Relaxed crystal structures

Ta3Nb5GaGe7As8 (Pm), relaxed in r2SCAN:
{"group": "Pm", "cell": {"a": 7.154, "b": 7.155, "c": 7.947, "beta": 90}, "sites": [["Ga", "1a", 0, 0, 0.0004], ["Ge", "1b", 0.5, 0.5, 0.0005], ["Ge", "1b", -0.0001, 0.5, -0.0004], ["Ge", "1a", 0.4999, 0, 0.0013], ["Ge", "2c", 0.2474, 0.2474, 0.0005], ["Ge", "2c", 0.7527, 0.2473, 0.0005], ["Nb", "1a", 0.252, 0, 0.2632], ["Ta", "1a", 0.7479, 0, 0.2634], ["Ta", "1b", 0.2498, 0.5, 0.2614], ["Ta", "1b", 0.75, 0.5, 0.2615], ["Nb", "2c", 0.0002, 0.2519, 0.7367], ["Nb", "2c", 0.5, 0.25, 0.7387], ["As", "1a", 0.2489, 0, 0.6122], ["As", "1a", 0.7512, 0, 0.6118], ["As", "1b", 0.2503, 0.5, 0.6093], ["As", "1b", 0.7499, 0.5, 0.6093], ["As", "2c", -0.0007, 0.2495, 0.3873], ["As", "2c", 0.5005, 0.2509, 0.3897]]}
